Relaxed structures: F-43m CdTe(110) on I-42d CuInS2(110)

4 cells of CdTe(110) on 3 of CuInS2(110), with [001] along [1-11]; the film is strained by +4.2% and +3.1% in the plane and −3.0% along its normal. The learned potential PET-MAD placed the film on the substrate, for up to three pairs of terminations. DFT then relaxed up to 6 Å on each side of the interface, with the rest of the substrate held and the rest of the film rigid, and the same atoms of each slab alone.

The interface (40 Cd, 36 Cu, 36 In, 72 S and 40 Te atoms), relaxed in r2SCAN+rVV10:
224
Lattice="6.7768 0 0 -0.1764 19.1043 0 0 0 57.6" pbc="T T F"
S 1.046 3.769 6.75
S 5.505 10.137 6.75
S 3.187 16.505 6.75
S 5.702 0.843 6.874
S 3.384 7.211 6.874
S 1.066 13.579 6.874
In 1.35 5.997 7.483
In 5.809 12.365 7.483
In 3.491 18.733 7.483
Cu 5.923 2.984 7.55
Cu 3.605 9.352 7.55
Cu 1.288 15.72 7.55
Cu 2.058 3.312 8.732
Cu 6.517 9.68 8.732
Cu 4.199 16.048 8.732
S 4.342 3.916 8.819
S 2.024 10.284 8.819
S 6.483 16.652 8.819
In 0.067 0.03 8.899
In 4.526 6.399 8.899
In 2.209 12.767 8.899
S 2.329 0.976 9.039
S 0.012 7.344 9.039
S 4.471 13.712 9.039
S 1.138 4.064 10.725
S 5.597 10.432 10.725
S 3.279 16.8 10.725
Cu 3.407 -0.001 10.834
In 5.593 3.179 10.834
Cu 1.089 6.367 10.834
In 3.276 9.547 10.834
Cu 5.548 12.735 10.834
In 0.958 15.915 10.834
S 5.591 0.704 10.959
S 3.273 7.072 10.959
S 0.955 13.44 10.959
S 2.187 0.704 12.671
S 6.646 7.072 12.671
S 4.328 13.44 12.671
Cu 0 0 12.784
In 2.229 3.184 12.784
Cu 4.459 6.368 12.784
In -0.088 9.552 12.784
Cu 2.141 12.736 12.784
In 4.371 15.92 12.784
S 4.546 4.072 12.896
S 2.228 10.441 12.896
S -0.09 16.809 12.896
S 5.705 0.888 14.614
S 3.387 7.256 14.614
S 1.069 13.625 14.614
In 3.388 0 14.727
Cu 5.618 3.184 14.727
In 1.071 6.368 14.727
Cu 3.3 9.552 14.727
In 5.53 12.736 14.727
Cu 0.983 15.92 14.727
S 1.028 3.888 14.84
S 5.487 10.256 14.84
S 3.169 16.624 14.84
S 4.416 3.888 16.558
S 2.099 10.256 16.558
S 6.558 16.624 16.558
In 0 0 16.671
Cu 2.229 3.184 16.671
In 4.459 6.368 16.671
Cu -0.088 9.552 16.671
In 2.141 12.736 16.671
Cu 4.371 15.92 16.671
S 2.316 0.888 16.784
S -0.001 7.256 16.784
S 4.458 13.625 16.784
S 1.157 4.072 18.501
S 5.617 10.441 18.501
S 3.299 16.809 18.501
Cu 3.388 0 18.614
In 5.618 3.184 18.614
Cu 1.071 6.368 18.614
In 3.3 9.552 18.614
Cu 5.53 12.736 18.614
In 0.983 15.92 18.614
S 5.575 0.704 18.727
S 3.257 7.072 18.727
S 0.94 13.44 18.727
S 2.187 0.704 20.445
S 6.646 7.072 20.445
S 4.328 13.44 20.445
Cu 0 0 20.558
In 2.229 3.184 20.558
Cu 4.459 6.368 20.558
In -0.088 9.552 20.558
Cu 2.141 12.736 20.558
In 4.371 15.92 20.558
S 4.546 4.072 20.671
S 2.228 10.441 20.671
S -0.09 16.809 20.671
S 5.705 0.888 22.388
S 3.387 7.256 22.388
S 1.069 13.625 22.388
In 3.388 0 22.501
Cu 5.618 3.184 22.501
In 1.071 6.368 22.501
Cu 3.3 9.552 22.501
In 5.53 12.736 22.501
Cu 0.983 15.92 22.501
S 1.028 3.888 22.614
S 5.487 10.256 22.614
S 3.169 16.624 22.614
S 4.402 3.935 24.263
S 2.051 10.252 24.331
S 6.591 16.585 24.348
In 2.123 12.726 24.44
In 6.581 19.052 24.422
Cu 2.23 3.218 24.475
In 4.459 6.425 24.489
Cu 6.635 9.542 24.482
S 4.424 13.649 24.535
Cu 4.375 15.954 24.468
S 2.275 0.904 24.564
S 0.028 7.255 24.578
In 5.712 3.2 26.243
S 1.154 4.245 26.237
S 5.504 10.418 26.278
S 3.36 16.894 26.307
S 5.473 0.726 26.416
In 3.164 9.579 26.445
Cu 5.42 12.678 26.369
In 1.077 15.925 26.402
Cu 3.232 0.097 26.538
Cu 1.081 6.603 26.505
S 0.839 13.437 26.461
S 3.336 7.125 26.592
In 2.574 2.841 27.646
Cu -0.063 18.875 27.797
Cu 2.369 12.59 27.86
S 4.531 4.187 28.136
Cu 4.842 6.481 28.209
S 4.335 13.513 28.192
In 4.536 15.959 28.306
S 2.049 0.622 28.441
In 6.418 9.54 28.428
S 0.192 7.183 28.476
S 2.01 10.466 28.511
S 0.088 16.76 28.482
Te 5.045 1.653 30.57
Cd 2.842 8.947 30.632
Te 4.999 10.799 30.646
Cd 3.362 13.239 30.595
Te 4.189 6.479 30.762
Cd 2.865 18.892 30.799
Te 3.944 16.159 31.022
Cd 3.477 3.83 31.269
Te 1.272 13.533 32.627
Cd 6.257 6.477 32.666
Cd 6.284 15.932 32.689
Te 1.161 4.052 32.848
Cd 6.481 1.62 32.933
Te 1.174 8.777 32.87
Te 1.051 18.356 32.863
Cd 6.515 11.183 33.006
Te 4.651 1.626 35.044
Cd 3.009 4.005 35.045
Te 4.607 6.402 35.044
Cd 2.965 8.781 35.045
Te 4.563 11.178 35.044
Cd 2.92 13.557 35.045
Te 4.519 15.954 35.044
Cd 2.876 18.333 35.045
Cd 6.419 1.617 37.284
Te 1.241 4.014 37.282
Cd 6.375 6.393 37.284
Te 1.197 8.79 37.282
Cd 6.331 11.169 37.284
Te 1.153 13.566 37.282
Cd 6.287 15.945 37.284
Te 1.109 18.343 37.282
Te 4.651 1.626 39.52
Cd 3.009 4.005 39.522
Te 4.607 6.402 39.52
Cd 2.965 8.781 39.522
Te 4.563 11.178 39.52
Cd 2.92 13.557 39.522
Te 4.519 15.954 39.52
Cd 2.876 18.333 39.522
Cd 6.419 1.617 41.76
Te 1.241 4.014 41.758
Cd 6.375 6.393 41.76
Te 1.197 8.79 41.758
Cd 6.331 11.169 41.76
Te 1.153 13.566 41.758
Cd 6.287 15.945 41.76
Te 1.109 18.343 41.758
Te 4.651 1.626 43.997
Cd 3.009 4.005 43.998
Te 4.607 6.402 43.997
Cd 2.965 8.781 43.998
Te 4.563 11.178 43.997
Cd 2.92 13.557 43.998
Te 4.519 15.954 43.997
Cd 2.876 18.333 43.998
Cd 6.419 1.617 46.236
Te 1.241 4.014 46.235
Cd 6.375 6.393 46.236
Te 1.197 8.79 46.235
Cd 6.331 11.169 46.236
Te 1.153 13.566 46.235
Cd 6.287 15.945 46.236
Te 1.109 18.343 46.235
Te 4.617 1.641 48.46
Cd 2.982 4.022 48.54
Te 4.573 6.417 48.46
Cd 2.938 8.798 48.54
Te 4.529 11.193 48.46
Cd 2.893 13.574 48.54
Te 4.484 15.969 48.46
Cd 2.849 18.35 48.54
Cd 0.13 1.631 50.078
Cd 0.086 6.407 50.078
Cd 0.042 11.183 50.078
Cd -0.002 15.959 50.078
Te 1.36 4.03 50.841
Te 1.316 8.806 50.841
Te 1.271 13.582 50.841
Te 1.227 18.358 50.841

The strained slab of F-43m CdTe(110) alone (40 Cd and 40 Te atoms), relaxed in r2SCAN+rVV10:
80
Lattice="6.7768 0 0 -0.1764 19.1043 0 0 0 33.6" pbc="T T F"
Te 4.728 1.675 6.606
Te 4.685 6.453 6.606
Te 4.641 11.23 6.606
Te 4.598 16.002 6.603
Cd 3.461 4.055 7.369
Cd 3.416 8.831 7.368
Cd 3.373 13.606 7.368
Cd 3.327 18.38 7.371
Cd 6.362 1.667 8.9
Cd 6.318 6.445 8.899
Cd 6.273 11.221 8.9
Cd 6.228 15.997 8.896
Te 1.172 4.064 8.984
Te 1.129 8.841 8.984
Te 1.083 13.616 8.984
Te 1.042 18.391 8.985
Te 4.62 1.661 11.2
Cd 2.977 4.04 11.201
Te 4.576 6.437 11.2
Cd 2.933 8.816 11.201
Te 4.532 11.213 11.2
Cd 2.889 13.592 11.201
Te 4.488 15.989 11.2
Cd 2.845 18.368 11.201
Cd 6.388 1.652 13.439
Te 1.209 4.049 13.438
Cd 6.344 6.428 13.439
Te 1.165 8.825 13.438
Cd 6.3 11.204 13.439
Te 1.121 13.601 13.438
Cd 6.255 15.98 13.439
Te 1.077 18.377 13.438
Te 4.62 1.661 15.676
Cd 2.977 4.04 15.677
Te 4.576 6.437 15.676
Cd 2.933 8.816 15.677
Te 4.532 11.213 15.676
Cd 2.889 13.592 15.677
Te 4.488 15.989 15.676
Cd 2.845 18.368 15.677
Cd 6.388 1.652 17.916
Te 1.209 4.049 17.914
Cd 6.344 6.428 17.916
Te 1.165 8.825 17.914
Cd 6.3 11.204 17.916
Te 1.121 13.601 17.914
Cd 6.255 15.98 17.916
Te 1.077 18.377 17.914
Te 4.62 1.661 20.152
Cd 2.977 4.04 20.154
Te 4.576 6.437 20.152
Cd 2.933 8.816 20.154
Te 4.532 11.213 20.152
Cd 2.889 13.592 20.154
Te 4.488 15.989 20.152
Cd 2.845 18.368 20.154
Cd 6.388 1.652 22.392
Te 1.209 4.049 22.39
Cd 6.344 6.428 22.392
Te 1.165 8.825 22.39
Cd 6.3 11.204 22.392
Te 1.121 13.601 22.39
Cd 6.255 15.98 22.392
Te 1.077 18.377 22.39
Te 4.585 1.675 24.615
Te 4.541 6.452 24.615
Te 4.497 11.228 24.615
Te 4.453 16.004 24.615
Cd 2.95 4.056 24.696
Cd 2.906 8.833 24.696
Cd 2.862 13.609 24.696
Cd 2.818 18.385 24.696
Cd 0.099 1.666 26.233
Cd 0.054 6.442 26.233
Cd 0.01 11.218 26.233
Cd -0.034 15.994 26.233
Te 1.328 4.065 26.997
Te 1.284 8.841 26.997
Te 1.24 13.617 26.997
Te 1.196 18.393 26.997
